Relaxed crystal structures

Mg3GeN (Pm-3m), relaxed in r2SCAN:
{"group": "Pm-3m", "cell": {"a": 4.238}, "sites": [["Mg", "3c", 0, 0.5, 0.5], ["Ge", "1a", 0, 0, 0], ["N", "1b", 0.5, 0.5, 0.5]]}

Mg3TaN4 (I4/mmm), relaxed in r2SCAN:
{"group": "I4/mmm", "cell": {"a": 4.312, "c": 8.869}, "sites": [["Ta", "2a", 0, 0, 0], ["Mg", "2b", 0, 0, 0.5], ["Mg", "4d", 0, 0.5, 0.25], ["N", "4c", 0, 0.5, 0], ["N", "4e", 0, 0, 0.2317]]}

Mg4TiTaN6 (C2), relaxed in r2SCAN:
{"group": "C2", "cell": {"a": 5.304, "b": 9.181, "c": 5.321, "beta": 109.52}, "sites": [["Ta", "2a", 0, 0.167, 0], ["Ti", "2a", 0, 0.8318, 0], ["Mg", "2a", 0, 0.5001, 0], ["Mg", "2b", 0, -0.0029, 0.5], ["Mg", "2b", 0, 0.6651, 0.5], ["Mg", "2b", 0, 0.3377, 0.5], ["N", "4c", 0.2313, 0.0001, 0.2376], ["N", "4c", 0.2526, 0.3264, 0.2329], ["N", "4c", 0.2511, 0.6747, 0.233]]}

Mg2CrN3 (P-1), relaxed in r2SCAN:
{"group": "P-1", "cell": {"a": 5.156, "b": 5.174, "c": 5.25, "alpha": 79.23, "beta": 70.17, "gamma": 60.48}, "sites": [["Mg", "1a", 0, 0, 0], ["Mg", "1f", 0.5, 0, 0.5], ["Mg", "2i", 0.1817, 0.6761, 0.4976], ["Cr", "2i", 0.2961, 0.3518, 0.0609], ["N", "2i", 0.0625, 0.3577, 0.7717], ["N", "2i", 0.2601, 0.0204, 0.2355], ["N", "2i", 0.4336, 0.6492, 0.7707]]}

Mg2VN3 (P-1), relaxed in r2SCAN:
{"group": "P-1", "cell": {"a": 5.188, "b": 5.195, "c": 5.276, "alpha": 80.19, "beta": 70.66, "gamma": 60.15}, "sites": [["Mg", "1a", 0, 0, 0], ["Mg", "1f", 0.5, 0, 0.5], ["Mg", "2i", 0.1779, 0.6739, 0.4999], ["V", "2i", 0.3059, 0.3385, 0.0641], ["N", "2i", 0.0626, 0.3591, 0.7723], ["N", "2i", 0.2615, 0.0171, 0.2363], ["N", "2i", 0.4362, 0.6555, 0.7678]]}

Mg4MnTaN6 (C2), relaxed in r2SCAN:
{"group": "C2", "cell": {"a": 5.241, "b": 9.093, "c": 5.302, "beta": 109.31}, "sites": [["Ta", "2a", 0, 0.167, 0], ["Mn", "2a", 0, 0.8328, 0], ["Mg", "2a", 0, 0.5017, 0], ["Mg", "2b", 0, -0.0042, 0.5], ["Mg", "2b", 0, 0.6666, 0.5], ["Mg", "2b", 0, 0.3392, 0.5], ["N", "4c", 0.2299, -0.0011, 0.2365], ["N", "4c", 0.2572, 0.3284, 0.2304], ["N", "4c", 0.2472, 0.6784, 0.2327]]}

Mg2HfN3 (C2/m), relaxed in r2SCAN:
{"group": "C2/m", "cell": {"a": 5.468, "b": 9.463, "c": 5.422, "beta": 109.7}, "sites": [["Hf", "4g", 0, 0.1668, 0], ["Mg", "2b", 0, 0.5, 0], ["Mg", "2c", 0, 0, 0.5], ["Mg", "4h", 0, 0.663, 0.5], ["N", "4i", 0.2383, 0, 0.2446], ["N", "8j", 0.2517, 0.3286, 0.24]]}

Mg4MnNbN6 (C2), relaxed in r2SCAN:
{"group": "C2", "cell": {"a": 5.242, "b": 9.098, "c": 5.301, "beta": 109.32}, "sites": [["Nb", "2a", 0, 0.167, 0], ["Mn", "2a", 0, 0.8332, 0], ["Mg", "2a", 0, 0.5022, 0], ["Mg", "2b", 0, -0.0029, 0.5], ["Mg", "2b", 0, 0.6672, 0.5], ["Mg", "2b", 0, 0.3393, 0.5], ["N", "4c", 0.2305, -0.001, 0.2371], ["N", "4c", 0.2582, 0.3295, 0.2305], ["N", "4c", 0.2463, 0.6791, 0.2332]]}

Mg4SnTaN6 (C2), relaxed in r2SCAN:
{"group": "C2", "cell": {"a": 5.399, "b": 9.347, "c": 5.398, "beta": 109.63}, "sites": [["Ta", "2a", 0, 0.167, 0], ["Sn", "2a", 0, 0.8327, 0], ["Mg", "2a", 0, 0.4991, 0], ["Mg", "2b", 0, -0.002, 0.5], ["Mg", "2b", 0, 0.6619, 0.5], ["Mg", "2b", 0, 0.3368, 0.5], ["N", "4c", 0.2365, 0.004, 0.2414], ["N", "4c", 0.2439, 0.3241, 0.2408], ["N", "4c", 0.2599, 0.6682, 0.2376]]}

Mg4MnTaN6 (Fdd2), relaxed in r2SCAN:
{"group": "Fdd2", "cell": {"a": 6.094, "b": 8.602, "c": 18.181}, "sites": [["Ta", "8a", 0, 0, 0.5833], ["Mn", "8a", 0, 0, 0.4158], ["Mg", "8a", 0, 0, 0.0833], ["Mg", "8a", 0, 0, 0.9202], ["Mg", "8a", 0, 0, 0.248], ["Mg", "8a", 0, 0, 0.7512], ["N", "16b", 0.2332, -0.0017, 0.4995], ["N", "16b", -0.0056, 0.2366, 0.4141], ["N", "16b", 0.0096, 0.2429, 0.5891]]}

Mg4MnTaN6 (Cm), relaxed in r2SCAN:
{"group": "Cm", "cell": {"a": 5.849, "b": 9.964, "c": 5.131, "beta": 90.36}, "sites": [["Mg", "4b", 0.168, 0.1643, 0], ["Mg", "4b", 0.8422, 0.1683, 0.4905], ["Mn", "2a", 0.3312, 0, 0.4954], ["Ta", "2a", 0.66, 0, -0.0099], ["N", "2a", 0.3505, 0, 0.1414], ["N", "2a", 0.6361, 0, 0.6032], ["N", "4b", 0.1917, 0.1462, 0.588], ["N", "4b", 0.8269, 0.1569, 0.0837]]}

Mg4MnTaN6 (C2/m), relaxed in r2SCAN:
{"group": "C2/m", "cell": {"a": 5.267, "b": 9.117, "c": 10.553, "beta": 109.64}, "sites": [["Ta", "4g", 0, 0.1675, 0], ["Mn", "4h", 0, 0.1679, 0.5], ["Mg", "2b", 0, 0.5, 0], ["Mg", "2d", 0, 0.5, 0.5], ["Mg", "4i", 0.0041, 0, 0.2562], ["Mg", "8j", 0.0049, 0.6633, 0.2562], ["N", "4i", 0.2342, 0, 0.1212], ["N", "8j", 0.253, 0.3266, 0.1187], ["N", "4i", 0.2215, 0, 0.6134], ["N", "8j", 0.2521, 0.3221, 0.6113]]}
